Relaxed point defects in ZnIn2SeS3 (P1)

Each is one defect in a periodic cell, named by the atoms that it adds and removes. Nearby atoms may have rearranged, and its site needn't be the most stable one. Unless it was free, the lattice is the bulk crystal's, which may come from another functional.

One interstitial In atom (In15S21Se7Zn7, charge +1), relaxed in r2SCAN+rVV10:
50
Lattice="2.7448 -8.2963 -5.6538 8.3105 2.7779 -5.6344 5.4736 0.0653 11.2007" pbc="T T T"
S 7.128 -6.766 -7.183
S 9.526 -4.223 -7.121
Zn 8.292 -2.779 -5.734
In 5.658 -5.531 -5.637
In 10.996 -5.452 -5.583
S 6.92 1.519 -4.257
Se 4.324 -7.257 -4.158
S 12.391 -3.959 -4.223
S 6.918 -3.939 -4.232
Se 9.876 -1.597 -4.249
Se 4.346 -1.602 -4.056
In 8.238 -0.098 -2.969
In 2.754 -5.628 -2.852
In 13.822 -5.448 -2.845
In 8.39 -5.309 -2.821
S 4.306 -4.196 -1.597
S 6.819 -1.457 -1.509
S 12.263 -1.455 -1.471
S 9.876 -3.952 -1.411
S 9.594 1.235 -1.307
S 6.938 -6.57 -1.217
In 2.686 -2.82 -0.345
Zn 5.625 0.088 -0.246
Zn 11.056 -5.468 -0.068
In 13.839 -2.724 -0.065
Zn 11.052 -0.167 0.019
Zn 5.392 -5.319 0.113
In 8.277 -2.717 0.061
S 4.232 -1.376 0.863
S 9.655 -6.617 1.413
Se 12.52 1.217 1.425
Se 12.573 -4.338 1.49
S 9.615 -1.204 1.499
Se 6.957 1.169 1.545
Se 6.912 -4.218 1.649
In 11.029 -2.749 2.809
In 5.42 -2.521 3.012
In 3.412 -0.489 3.256
S 7.061 -6.83 4.13
S 12.556 -1.275 4.102
S 9.512 1.447 4.124
S 9.539 -4.18 4.191
S 7.224 -1.253 4.254
In 11.012 0.064 5.514
Zn 13.783 2.713 5.469
Zn 8.331 -2.77 5.615
In 5.695 0.048 5.685
S 6.893 -3.997 6.996
In 8.309 0.144 8.394
S 6.665 -1.32 9.563

One interstitial In atom (In15S21Se7Zn7, charge +2, atomic moments summing to 0.6 μB), loosely relaxed in r2SCAN+rVV10:
50
Lattice="2.7448 -8.2963 -5.6538 8.3105 2.7779 -5.6344 5.4736 0.0653 11.2007" pbc="T T T"
S 7.132 -6.849 -7.099
S 9.509 -4.184 -7.121
In 5.669 -5.452 -5.697
Zn 8.281 -2.76 -5.704
In 10.983 -5.424 -5.6
Se 4.174 -7.088 -4.254
S 6.909 -3.937 -4.206
S 12.396 -3.94 -4.248
Se 9.843 -1.631 -4.153
S 6.886 1.524 -4.239
Se 4.331 -1.633 -4.093
In 13.775 -5.464 -2.859
In 8.167 -0.112 -2.942
In 2.679 -5.481 -2.795
In 8.43 -5.308 -2.848
S 4.311 -4.128 -1.541
S 6.763 -1.481 -1.46
S 1.279 -1.415 -1.512
S 12.303 -1.386 -1.491
S 9.93 -3.977 -1.435
S 6.98 -6.617 -1.258
S 9.571 1.225 -1.308
In 2.727 -2.835 -0.152
Zn 11.065 -5.503 -0.065
In 13.836 -2.744 -0.062
Zn 5.674 0.075 -0.126
In 8.347 -2.716 0.007
Zn 11.097 -0.093 0.009
Zn 5.419 -5.379 0.056
S 4.354 -1.445 1.158
S 9.679 -6.684 1.411
S 9.642 -1.179 1.447
Se 7.075 -4.378 1.535
Se 12.566 -4.346 1.492
Se 12.545 1.206 1.476
Se 7.035 1.176 1.572
In 11.051 -2.705 2.781
In 5.629 -2.782 2.921
In 3.06 -0.199 3.033
S 7.028 -6.845 4.097
S 9.534 -4.139 4.131
S 12.578 -1.261 4.105
S 9.499 1.41 4.121
S 7.12 -1.271 4.17
Zn 13.706 2.686 5.442
In 11.015 0.054 5.513
Zn 8.309 -2.752 5.565
In 5.667 0.017 5.697
S 6.841 -3.933 6.956
In 8.332 0.095 8.41

S in place of one Zn atom (In14S22Se7Zn6, charge +4), loosely relaxed in r2SCAN+rVV10:
49
Lattice="2.7448 -8.2963 -5.6538 8.3105 2.7779 -5.6344 5.4736 0.0653 11.2007" pbc="T T T"
S 9.583 -4.169 -7.157
S 6.929 -6.911 -7.025
Zn 8.307 -2.716 -5.824
In 11.057 -5.529 -5.688
In 5.669 -5.393 -5.534
S 7.026 1.556 -4.482
S 12.361 -3.943 -4.269
S 6.909 -3.724 -4.264
Se 9.786 -1.594 -4.179
Se 4.921 -7.002 -3.411
In 13.704 -5.577 -3.025
In 8.334 -5.254 -2.99
In 8.387 -0.051 -2.701
In 2.864 -5.418 -2.602
S 6.464 -6.601 -1.753
S 9.783 -3.985 -1.489
S 12.328 -1.524 -1.467
S 6.712 -1.373 -1.49
S 4.26 -3.797 -1.404
S 9.878 1.384 -1.407
Zn 10.954 -5.481 -0.166
Zn 11.002 -0.183 -0.053
Zn 5.31 -5.325 -0.012
In 8.225 -2.727 -0.022
Zn 5.502 -0.02 -0.034
In 13.77 -2.717 0.131
In 2.764 -2.626 0.152
S 9.411 -6.695 1.161
S 9.577 -1.256 1.433
Se 12.541 1.129 1.391
Se 12.49 -4.483 1.474
Se 6.989 -4.45 1.488
S 4.169 -1.176 1.511
Se 6.962 1.208 1.509
In 5.494 -2.827 2.816
In 10.94 -2.843 2.756
S 7.067 -1.355 4.049
S 12.496 -1.3 3.976
S 9.426 1.422 4.046
S 7.094 -7.051 4.202
S 9.467 -4.251 4.208
In 10.895 -0.039 5.339
In 5.495 -0.105 5.436
Zn 8.25 -2.745 5.524
S 13.748 2.751 5.506
S 6.98 -4.03 7.017
Se 9.684 -1.463 7.12
In 8.151 0.282 8.271
S 6.489 -1.272 9.801

S in place of one Zn atom (In14S22Se7Zn6, charge +3, atomic moments summing to 0.7 μB), loosely relaxed in r2SCAN+rVV10:
49
Lattice="2.7448 -8.2963 -5.6538 8.3105 2.7779 -5.6344 5.4736 0.0653 11.2007" pbc="T T T"
S 6.979 -6.869 -7.061
S 9.548 -4.18 -7.136
Zn 8.269 -2.791 -5.756
In 11.046 -5.506 -5.668
In 5.592 -5.426 -5.574
S 7.035 1.575 -4.491
S 12.37 -3.934 -4.261
S 6.884 -3.84 -4.221
Se 9.765 -1.604 -4.172
Se 4.225 -1.557 -4.065
Se 4.624 -7.052 -3.734
In 13.7 -5.58 -3.025
In 8.281 -5.373 -2.885
In 2.806 -5.473 -2.696
In 8.415 -0.03 -2.686
S 6.66 -6.769 -1.551
S 9.784 -4.004 -1.493
S 12.315 -1.459 -1.49
S 6.739 -1.361 -1.48
S 4.266 -3.925 -1.436
S 9.882 1.439 -1.415
Zn 10.951 -5.471 -0.136
Zn 5.416 -5.429 -0.045
In 8.254 -2.733 -0.011
In 13.785 -2.698 0.048
Zn 11.035 -0.112 -0.047
Zn 5.51 0.011 -0.045
In 2.815 -2.713 0.122
S 9.469 -6.661 1.252
S 9.609 -1.228 1.417
Se 12.573 1.154 1.419
Se 6.965 -4.389 1.521
Se 12.519 -4.429 1.454
S 4.133 -1.167 1.458
Se 6.985 1.193 1.513
In 10.968 -2.805 2.751
In 5.496 -2.733 2.834
S 12.522 -1.316 4.037
S 7.055 -7.002 4.122
S 7.04 -1.295 4.122
S 9.447 1.428 4.087
S 9.458 -4.179 4.177
In 10.898 -0.053 5.363
Zn 8.218 -2.728 5.539
In 5.452 0.033 5.463
S 13.757 2.723 5.464
S 6.913 -3.991 7.017
In 8.206 0.286 8.282
S 6.492 -1.292 9.786

S in place of one In atom (In13S22Se7Zn7, charge +3), loosely relaxed in r2SCAN+rVV10:
49
Lattice="2.7448 -8.2963 -5.6538 8.3105 2.7779 -5.6344 5.4736 0.0653 11.2007" pbc="T T T"
S 7.067 -6.822 -7.038
S 9.441 -4.183 -7.046
In 11.067 -5.393 -5.658
In 5.463 -5.624 -5.593
Zn 8.338 -2.717 -5.63
S 12.442 -3.912 -4.272
S 6.834 1.608 -4.257
Se 4.348 -1.645 -4.146
Se 4.196 -7.175 -4.015
Se 9.741 -1.55 -4.045
S 6.978 -4.138 -3.923
In 13.885 -5.399 -2.888
In 2.641 -5.5 -2.788
S 8.226 -5.465 -2.806
In 8.202 0.149 -2.835
S 9.545 -4.302 -1.751
S 6.999 -6.666 -1.736
S 4.197 -4.038 -1.489
S 1.242 -1.381 -1.455
S 12.253 -1.414 -1.522
S 6.691 -1.264 -1.425
S 9.745 1.479 -1.408
Zn 11.14 -5.711 -0.146
In 8.155 -2.666 -0.063
In 13.833 -2.689 -0.091
Zn 11.024 0.002 -0.138
Zn 5.358 -5.306 -0.014
In 2.705 -2.713 0.013
Zn 5.37 -0.016 0.033
S 9.682 -6.757 1.3
Se 12.423 -4.308 1.346
S 9.596 -1.198 1.291
Se 12.537 1.249 1.346
Se 7.056 -4.411 1.452
S 4.072 -1.237 1.489
Se 6.878 1.344 1.717
In 5.491 -2.789 2.792
In 10.961 -2.71 2.76
S 7.126 -1.386 4.046
S 9.584 1.367 3.981
S 7.068 -6.775 4.108
S 12.542 -1.355 4.126
S 9.52 -4.154 4.177
In 5.728 -0.051 5.539
In 11.075 0.081 5.511
Zn 8.252 -2.786 5.58
S 6.788 -3.915 6.997
In 8.325 0.042 8.44
Zn 5.471 0.06 11.179

S in place of one In atom (In13S22Se7Zn7, charge +1), loosely relaxed in r2SCAN+rVV10:
49
Lattice="2.7448 -8.2963 -5.6538 8.3105 2.7779 -5.6344 5.4736 0.0653 11.2007" pbc="T T T"
S 9.486 -4.136 -7.081
S 7.061 -6.823 -7.035
Zn 8.195 -2.733 -5.695
In 5.545 -5.436 -5.612
In 10.999 -5.418 -5.628
S 12.453 -3.933 -4.296
S 6.777 -3.813 -4.255
S 6.877 1.59 -4.249
Se 4.251 -7.124 -4.123
Se 4.274 -1.603 -4.135
Se 9.727 -1.574 -4.116
In 13.822 -5.437 -2.874
In 2.723 -5.516 -2.81
In 8.252 0.115 -2.833
S 8.281 -5.533 -2.706
S 9.661 -4.319 -1.605
S 6.934 -6.88 -1.522
S 4.269 -4.088 -1.477
S 12.262 -1.396 -1.508
S 1.269 -1.401 -1.442
S 6.716 -1.261 -1.416
S 9.745 1.496 -1.401
Zn 11.067 -5.642 -0.102
Zn 5.505 -5.495 -0.122
In 8.195 -2.723 -0.115
In 13.824 -2.695 -0.073
Zn 11.016 0.015 -0.116
In 2.761 -2.759 -0.004
Zn 5.422 0.04 0.058
S 9.633 -6.739 1.348
S 9.585 -1.224 1.266
Se 7.029 -4.39 1.446
Se 12.44 -4.304 1.401
Se 12.519 1.182 1.44
S 4.084 -1.237 1.456
Se 6.977 1.247 1.716
In 5.493 -2.77 2.782
In 10.949 -2.679 2.768
S 12.534 -1.241 4.03
S 7.026 -6.808 4.112
S 9.459 -4.149 4.084
S 7.067 -1.37 4.106
S 9.549 1.382 4.071
Zn 8.259 -2.787 5.546
In 11.072 0.072 5.538
In 5.64 -0.05 5.613
S 6.825 -3.939 6.992
In 8.298 0.09 8.452
Zn 5.493 0.054 11.171

S in place of one In atom (In13S22Se7Zn7, charge +2, atomic moments summing to 0.7 μB), relaxed in r2SCAN+rVV10:
49
Lattice="2.7448 -8.2963 -5.6538 8.3105 2.7779 -5.6344 5.4736 0.0653 11.2007" pbc="T T T"
S 7.079 -6.799 -6.975
S 9.426 -4.144 -7.016
Zn 8.109 -2.705 -5.678
In 5.468 -5.427 -5.621
In 10.996 -5.403 -5.606
S 12.474 -3.917 -4.308
S 6.868 1.608 -4.257
S 6.529 -3.645 -4.24
Se 4.354 -1.651 -4.225
Se 4.245 -7.119 -4.089
Se 9.668 -1.596 -4.095
In 13.859 -5.411 -2.889
In 2.665 -5.542 -2.783
In 8.236 0.143 -2.823
S 8.307 -5.562 -2.674
S 7.072 -6.803 -1.578
S 9.646 -4.381 -1.6
S 4.223 -4.074 -1.493
S 12.255 -1.417 -1.513
S 1.293 -1.414 -1.433
S 6.688 -1.228 -1.4
S 9.731 1.516 -1.388
Zn 11.113 -5.678 -0.088
Zn 5.461 -5.411 -0.113
In 8.17 -2.703 -0.121
In 13.826 -2.706 -0.075
Zn 11.022 0.019 -0.139
In 2.738 -2.783 0.041
Zn 0.036 -0.006 -0.026
Zn 5.399 0.028 0.109
S 9.569 -1.2 1.244
S 9.731 -6.822 1.371
Se 7.054 -4.416 1.425
Se 12.44 -4.304 1.401
Se 12.532 1.198 1.407
S 4.073 -1.263 1.499
Se 6.958 1.263 1.794
In 10.936 -2.666 2.736
In 5.502 -2.811 2.784
S 9.445 -4.18 4.007
S 12.557 -1.235 3.967
S 9.575 1.391 4.038
S 7.052 -6.796 4.112
S 7.105 -1.402 4.071
Zn 8.259 -2.857 5.491
In 11.134 0.104 5.47
In 5.729 -0.098 5.619
S 6.835 -3.938 6.977
In 8.389 0.037 8.522

Se in place of one Zn atom (In14S21Se8Zn6, charge +4), loosely relaxed in r2SCAN+rVV10:
49
Lattice="2.7448 -8.2963 -5.6538 8.3105 2.7779 -5.6344 5.4736 0.0653 11.2007" pbc="T T T"
S 9.567 -4.165 -7.168
S 6.968 -6.921 -7.031
Zn 8.304 -2.719 -5.818
In 11.027 -5.53 -5.694
In 5.697 -5.397 -5.552
S 6.967 1.522 -4.396
S 12.324 -3.93 -4.289
S 6.912 -3.735 -4.256
Se 9.782 -1.598 -4.18
Se 4.919 -6.991 -3.424
In 13.679 -5.539 -3.034
In 8.326 -5.271 -2.974
In 8.37 -0.074 -2.695
In 2.846 -5.413 -2.613
S 6.461 -6.631 -1.754
S 9.77 -3.993 -1.475
S 12.283 -1.493 -1.465
S 6.718 -1.407 -1.465
S 4.268 -3.812 -1.419
S 1.084 -1.367 -1.448
S 9.848 1.393 -1.416
Zn 10.957 -5.482 -0.162
Zn 5.307 -5.343 -0.027
In 8.23 -2.746 0.016
Zn 10.978 -0.144 -0.044
Se 0.013 -0.011 -0.013
Zn 5.516 -0.04 -0.022
In 13.751 -2.704 0.088
In 2.775 -2.647 0.142
S 9.432 -6.704 1.173
S 9.576 -1.251 1.449
Se 12.521 1.141 1.413
Se 6.965 -4.474 1.507
Se 12.495 -4.466 1.464
S 4.156 -1.181 1.506
Se 6.964 1.199 1.522
In 5.471 -2.827 2.819
In 10.967 -2.824 2.761
S 7.07 -1.376 4.047
S 12.521 -1.284 3.982
S 7.033 -6.933 4.105
S 9.442 1.43 4.055
S 9.495 -4.256 4.192
In 10.913 -0.033 5.345
Zn 8.275 -2.763 5.516
In 5.529 -0.133 5.47
S 6.974 -4.029 6.992
Se 9.708 -1.479 7.108
In 8.192 0.267 8.263

Se in place of one Zn atom (In14S21Se8Zn6, charge +1, atomic moments summing to 0.7 μB), loosely relaxed in r2SCAN+rVV10:
49
Lattice="2.7448 -8.2963 -5.6538 8.3105 2.7779 -5.6344 5.4736 0.0653 11.2007" pbc="T T T"
S 7.099 -6.856 -7.096
S 9.537 -4.124 -7.147
In 5.596 -5.501 -5.658
In 11.015 -5.479 -5.705
Zn 8.286 -2.765 -5.707
S 12.347 -3.931 -4.285
S 6.911 -3.954 -4.246
Se 9.785 -1.537 -4.193
Se 4.305 -1.664 -4.127
Se 4.428 -7.141 -4.012
S 6.632 1.506 -4.008
In 13.663 -5.527 -2.974
In 2.812 -5.497 -2.807
In 8.269 -5.466 -2.838
In 8.304 0 -2.77
S 1.387 -1.482 -1.593
S 6.758 -6.909 -1.486
S 4.355 -4.096 -1.475
S 9.798 -4.05 -1.491
S 6.762 -1.417 -1.455
S 12.242 -1.334 -1.523
S 9.805 1.47 -1.475
Zn 5.5 -5.539 -0.062
Zn 10.975 -5.483 -0.094
Se 16.13 -5.508 -0.063
In 2.855 -2.719 -0.062
Zn 11.008 0.031 -0.075
In 8.297 -2.742 -0.013
In 13.688 -2.574 0.013
Zn 5.533 -0.01 -0.041
S 9.625 -6.713 1.36
S 4.128 -1.192 1.401
S 9.621 -1.177 1.381
Se 6.989 -4.376 1.52
Se 12.481 -4.304 1.462
Se 7.026 1.186 1.503
Se 12.54 1.198 1.47
In 5.497 -2.695 2.794
In 10.983 -2.678 2.797
S 6.835 -6.796 4.103
S 9.494 -4.152 4.126
S 7.045 -1.313 4.146
S 12.564 -1.252 4.091
S 9.487 1.412 4.154
Zn 8.246 -2.748 5.528
In 10.996 0.01 5.51
In 5.553 0.053 5.583
S 6.879 -3.949 6.989
In 8.332 0.104 8.367

Se in place of one In atom (In13S21Se8Zn7, charge +3), loosely relaxed in r2SCAN+rVV10:
49
Lattice="2.7448 -8.2963 -5.6538 8.3105 2.7779 -5.6344 5.4736 0.0653 11.2007" pbc="T T T"
S 9.383 -4.138 -6.968
S 7.109 -6.752 -6.886
Zn 8.12 -2.578 -5.715
In 5.377 -5.387 -5.625
In 11.007 -5.402 -5.605
Se 4.519 -1.816 -4.419
S 12.421 -3.903 -4.26
S 6.22 -3.338 -4.256
S 6.864 1.597 -4.247
Se 4.253 -7.103 -4.065
Se 9.632 -1.622 -4.053
In 13.868 -5.39 -2.914
In 2.628 -5.547 -2.757
In 8.215 0.138 -2.78
Se 8.231 -5.499 -2.722
S 6.992 -6.876 -1.511
S 9.697 -4.301 -1.528
S 4.2 -4.091 -1.469
S 12.249 -1.424 -1.51
S 1.302 -1.459 -1.4
S 6.656 -1.237 -1.383
S 9.734 1.529 -1.397
Zn 11.184 -5.649 -0.097
Zn 5.418 -5.432 -0.069
In 8.166 -2.695 -0.093
In 13.828 -2.715 -0.09
Zn 11.023 0.025 -0.143
Zn 0.037 -0.006 0
In 2.751 -2.823 0.103
Zn 5.428 0.014 0.17
S 9.903 -6.964 1.331
S 9.554 -1.166 1.253
Se 7.046 -4.434 1.421
Se 12.488 -4.31 1.424
Se 12.532 1.196 1.408
S 4.062 -1.267 1.53
Se 6.986 1.251 1.794
In 10.946 -2.658 2.681
In 5.502 -2.832 2.784
S 9.449 -4.245 3.88
S 12.612 -1.215 3.862
S 9.593 1.389 4.014
S 7.074 -6.81 4.114
S 7.13 -1.421 4.052
Zn 8.22 -2.99 5.361
In 11.241 0.157 5.355
In 5.737 -0.141 5.607
S 6.854 -3.938 6.954
In 8.388 0.072 8.71

Se in place of one In atom (In13S21Se8Zn7, charge +1), relaxed in r2SCAN+rVV10:
49
Lattice="2.7448 -8.2963 -5.6538 8.3105 2.7779 -5.6344 5.4736 0.0653 11.2007" pbc="T T T"
S 7.058 -6.849 -7.074
S 9.502 -4.162 -7.086
In 5.508 -5.525 -5.658
In 11.057 -5.443 -5.659
Zn 8.283 -2.732 -5.698
S 12.415 -3.939 -4.257
S 6.854 -3.941 -4.238
S 6.879 1.578 -4.228
Se 4.235 -7.146 -4.114
Se 4.276 -1.616 -4.126
Se 9.761 -1.571 -4.122
In 13.808 -5.441 -2.862
In 2.718 -5.509 -2.813
Se 8.216 -5.451 -2.796
In 8.261 0.092 -2.828
S 6.756 -6.96 -1.526
S 4.271 -4.104 -1.476
S 9.812 -4.092 -1.543
S 12.27 -1.378 -1.496
S 1.253 -1.403 -1.447
S 6.749 -1.323 -1.44
S 9.788 1.467 -1.429
Zn 11.029 -5.557 -0.107
Zn 5.476 -5.527 -0.091
In 8.265 -2.711 -0.072
In 13.815 -2.696 -0.067
Zn 11.03 0.013 -0.081
In 2.771 -2.746 -0.029
Zn 5.447 -0.01 -0.008
S 9.619 -6.732 1.326
S 9.597 -1.179 1.338
Se 7.016 -4.381 1.44
Se 12.464 -4.307 1.436
S 4.09 -1.232 1.43
Se 12.531 1.196 1.463
Se 6.972 1.223 1.607
In 5.494 -2.758 2.778
In 10.972 -2.673 2.776
S 7.018 -6.809 4.121
S 9.47 -4.122 4.12
S 7.045 -1.342 4.108
S 12.531 -1.265 4.1
S 9.526 1.405 4.1
Zn 13.779 2.818 5.536
Zn 8.227 -2.751 5.554
In 5.577 -0.007 5.58
In 11.044 0.089 5.554
S 6.816 -3.935 6.997
In 8.263 0.082 8.42

Se in place of one In atom (In13S21Se8Zn7, charge +2, atomic moments summing to 0.7 μB), loosely relaxed in r2SCAN+rVV10:
49
Lattice="2.7448 -8.2963 -5.6538 8.3105 2.7779 -5.6344 5.4736 0.0653 11.2007" pbc="T T T"
S 7.084 -6.812 -6.985
S 9.436 -4.149 -7.015
Zn 8.133 -2.703 -5.674
In 5.458 -5.452 -5.642
In 11.026 -5.414 -5.624
S 12.452 -3.919 -4.284
S 6.537 -3.672 -4.23
Se 4.351 -1.655 -4.228
S 6.877 1.609 -4.249
Se 4.237 -7.127 -4.098
Se 9.685 -1.593 -4.101
In 13.847 -5.415 -2.881
In 2.669 -5.539 -2.784
Se 8.25 -5.494 -2.772
In 8.25 0.14 -2.824
S 6.948 -6.87 -1.54
S 9.718 -4.266 -1.545
S 4.231 -4.09 -1.484
S 12.255 -1.412 -1.505
S 1.29 -1.422 -1.442
S 6.714 -1.251 -1.415
S 9.762 1.516 -1.408
Zn 11.097 -5.65 -0.086
Zn 5.468 -5.459 -0.111
In 8.199 -2.691 -0.089
In 13.824 -2.707 -0.072
Zn 11.025 0.021 -0.128
In 2.748 -2.782 0.029
Zn 5.42 -0.001 0.081
S 9.575 -1.172 1.28
S 9.724 -6.824 1.367
Se 7.045 -4.413 1.425
Se 12.446 -4.304 1.418
Se 12.528 1.196 1.425
S 4.078 -1.259 1.485
Se 6.998 1.216 1.732
In 10.947 -2.657 2.744
In 5.497 -2.808 2.781
S 9.445 -4.167 4.013
S 12.559 -1.234 3.993
S 7.047 -6.796 4.112
S 7.083 -1.389 4.08
S 9.564 1.394 4.054
Zn 8.241 -2.849 5.491
In 11.128 0.115 5.481
In 5.691 -0.081 5.618
S 6.831 -3.938 6.982
In 8.38 0.034 8.513
Zn 5.506 0.052 11.16

Zn in place of one S atom (In14S20Se7Zn8, charge +2), loosely relaxed in r2SCAN+rVV10:
49
Lattice="2.7448 -8.2963 -5.6538 8.3105 2.7779 -5.6344 5.4736 0.0653 11.2007" pbc="T T T"
S 9.5 -4.203 -7.103
S 7.002 -6.87 -7.034
Zn 8.084 -2.942 -5.802
In 10.902 -5.563 -5.62
In 5.485 -5.534 -5.599
Zn 8.307 2.72 -5.604
S 6.827 1.501 -4.263
S 12.442 -4.082 -4.222
S 6.777 -3.942 -4.219
Se 9.542 -1.468 -4.234
Se 4.209 -7.174 -4.069
Se 4.211 -1.677 -4.039
Zn 11.324 -2.481 -3.06
In 2.711 -5.518 -2.788
In 13.856 -5.601 -2.732
In 8.086 0.137 -2.657
In 8.254 -5.12 -2.55
S 6.728 -6.868 -1.498
S 4.233 -4.133 -1.396
S 1.187 -1.447 -1.433
S 12.37 -1.283 -1.441
S 9.744 1.486 -1.417
S 6.665 -1.311 -1.312
In 8.302 -3.058 -0.451
Zn 5.527 -5.519 -0.062
In 13.881 -2.778 -0.03
In 2.814 -2.65 -0.046
Zn 10.849 0.025 0.001
Zn 5.446 0.095 0.13
Zn 11.331 -5.932 0.219
S 9.497 -1.457 1.121
S 9.567 -6.732 1.388
Se 12.496 1.137 1.439
Se 7.021 -4.391 1.464
Se 12.523 -4.331 1.501
S 4.033 -1.189 1.515
Se 6.885 1.349 1.737
In 10.842 -2.756 2.729
In 5.652 -2.622 2.682
S 12.465 -1.354 4.022
S 7.035 -6.862 4.118
S 9.496 1.265 4.126
S 9.407 -4.177 4.15
S 7.046 -1.296 4.2
Zn 8.207 -2.775 5.585
In 11.043 -0.1 5.594
In 5.469 0.052 5.564
S 6.78 -3.961 7.021
In 8.216 0.055 8.475

Zn in place of one S atom (In14S20Se7Zn8, charge +4), relaxed in r2SCAN+rVV10:
49
Lattice="2.7448 -8.2963 -5.6538 8.3105 2.7779 -5.6344 5.4736 0.0653 11.2007" pbc="T T T"
S 7.083 -6.792 -7.097
S 9.479 -4.149 -7.039
In 5.477 -5.493 -5.707
Zn 8.389 -2.635 -5.657
In 11.032 -5.435 -5.61
S 7.017 -4.047 -4.224
S 12.35 -3.893 -4.205
Se 4.268 -7.118 -4.12
Se 9.887 -1.542 -4.076
S 6.897 1.693 -4.135
Zn 5.305 -3.109 -3.112
In 8.752 0.523 -3.13
In 2.592 -5.594 -2.904
In 13.81 -5.393 -2.873
In 8.375 -5.572 -2.65
S 6.745 -6.974 -1.491
S 9.923 -4.034 -1.51
S 1.201 -1.371 -1.459
S 12.251 -1.35 -1.49
S 4.234 -4.208 -1.445
S 9.902 1.539 -1.296
Zn 11.144 -5.528 -0.085
In 2.768 -2.68 -0.099
In 13.797 -2.669 -0.093
Zn 5.532 -5.68 -0.031
Zn 11.089 -0.023 0.005
Zn 5.134 0.379 0.339
In 8.736 -3.138 0.4
S 9.609 -6.63 1.308
S 4.013 -1.229 1.444
Se 6.881 -4.372 1.522
Se 12.554 -4.283 1.492
S 9.647 -1.173 1.47
Se 7.048 1.132 1.532
Se 12.554 1.202 1.54
In 5.466 -2.658 2.872
In 11.163 -2.593 2.863
S 7.033 -6.738 4.093
S 9.537 -4.024 4.105
S 7.05 -1.252 4.126
S 9.568 1.42 4.109
S 12.683 -1.167 4.17
Zn 8.182 -8.151 5.494
Zn 8.132 -2.783 5.471
In 11.187 0.233 5.514
In 5.542 0.016 5.642
S 6.802 -3.89 6.997
Se 9.62 -1.327 6.97
In 8.128 0.242 8.501

Zn in place of one S atom (In14S20Se7Zn8, charge -2), loosely relaxed in r2SCAN+rVV10:
49
Lattice="2.7448 -8.2963 -5.6538 8.3105 2.7779 -5.6344 5.4736 0.0653 11.2007" pbc="T T T"
S 9.58 -4.168 -7.123
S 7.027 -6.671 -7.005
In 11.064 -5.63 -5.745
Zn 8.399 -2.768 -5.668
In 5.544 -5.33 -5.58
S 12.366 -4.029 -4.341
S 6.999 1.642 -4.342
Se 9.889 -1.55 -4.216
Se 4.278 -7.057 -4.144
S 6.985 -3.907 -4.145
Se 4.329 -1.505 -4.114
In 13.755 -5.439 -2.876
In 8.384 -5.519 -2.828
In 7.97 -0.252 -2.79
In 2.81 -5.466 -2.739
Zn 6.034 -1.643 -1.686
S 9.712 1.297 -1.552
S 9.929 -4.163 -1.51
S 1.366 -1.335 -1.468
S 6.77 -6.849 -1.449
S 4.386 -4.002 -1.446
S 12.323 -1.371 -1.433
In 8.057 -2.713 -0.336
Zn 11.073 -5.539 -0.105
Zn 10.937 -0.017 -0.092
Zn 5.526 -5.481 0.015
In 13.856 -2.709 -0.046
In 2.866 -2.63 0.04
Zn 5.192 -0.144 -0.049
S 9.65 -6.704 1.349
S 9.573 -1.28 1.281
Se 6.905 1.067 1.372
Se 12.546 -4.332 1.48
Se 12.491 1.195 1.457
Se 7.014 -4.398 1.592
S 3.95 -1.151 1.706
In 10.982 -2.654 2.702
In 5.506 -2.732 2.797
S 7.014 -6.798 4.072
S 12.584 -1.342 4.11
S 9.548 1.358 4.104
S 9.479 -4.017 4.161
S 7.014 -1.277 4.181
Zn 8.275 -8.19 5.455
In 11.182 0.144 5.514
Zn 8.227 -2.669 5.584
In 5.512 0.063 5.619
S 6.884 -3.939 7.016
In 8.354 0.219 8.466

Zn in place of one S atom (In14S20Se7Zn8, charge -4), relaxed in r2SCAN+rVV10:
49
Lattice="2.7448 -8.2963 -5.6538 8.3105 2.7779 -5.6344 5.4736 0.0653 11.2007" pbc="T T T"
S 9.399 -4.361 -7.158
S 6.906 -6.679 -6.959
In 11.008 -5.6 -5.815
Zn 2.809 -8.281 -5.593
Zn 8.425 -2.924 -5.643
In 5.411 -5.439 -5.449
S 12.448 -3.998 -4.482
S 6.991 1.502 -4.277
S 6.928 -3.945 -4.17
Se 9.91 -1.674 -4.202
Se 3.951 -6.864 -3.951
In 13.752 -5.448 -2.982
In 8.381 -5.396 -2.768
In 7.97 -0.459 -2.813
In 2.448 -5.008 -2.416
S 12.215 -1.393 -1.569
S 6.809 -6.856 -1.469
S 9.623 1.185 -1.529
S 9.891 -4.081 -1.366
S 5.032 -3.694 -1.423
Zn 6.193 -1.659 -1.433
S 1.327 -1.317 -1.407
In 2.876 -2.985 -0.264
In 13.823 -2.705 -0.232
Zn 11.087 -5.539 -0.106
Zn 10.969 -0.046 -0.118
Zn 5.732 -5.369 0
In 8.161 -2.518 -0.019
Zn 5.265 -0.067 0.008
S 9.672 -6.731 1.329
Se 12.633 -4.348 1.403
Se 12.522 1.202 1.389
S 3.785 -1.277 1.479
S 9.779 -1.19 1.505
Se 6.912 1.179 1.463
Se 7.085 -4.384 1.75
In 5.374 -2.699 2.672
In 11.169 -2.717 2.769
S 6.956 -1.244 3.999
S 7.013 -6.929 4.07
S 9.563 -4.02 4.139
S 9.568 1.387 4.084
S 12.696 -1.344 4.162
Zn 8.165 -2.65 5.397
In 11.166 0.097 5.492
In 5.563 0.06 5.559
S 6.73 -3.857 6.713
Se 9.677 -1.462 6.973
In 8.325 0.161 8.498
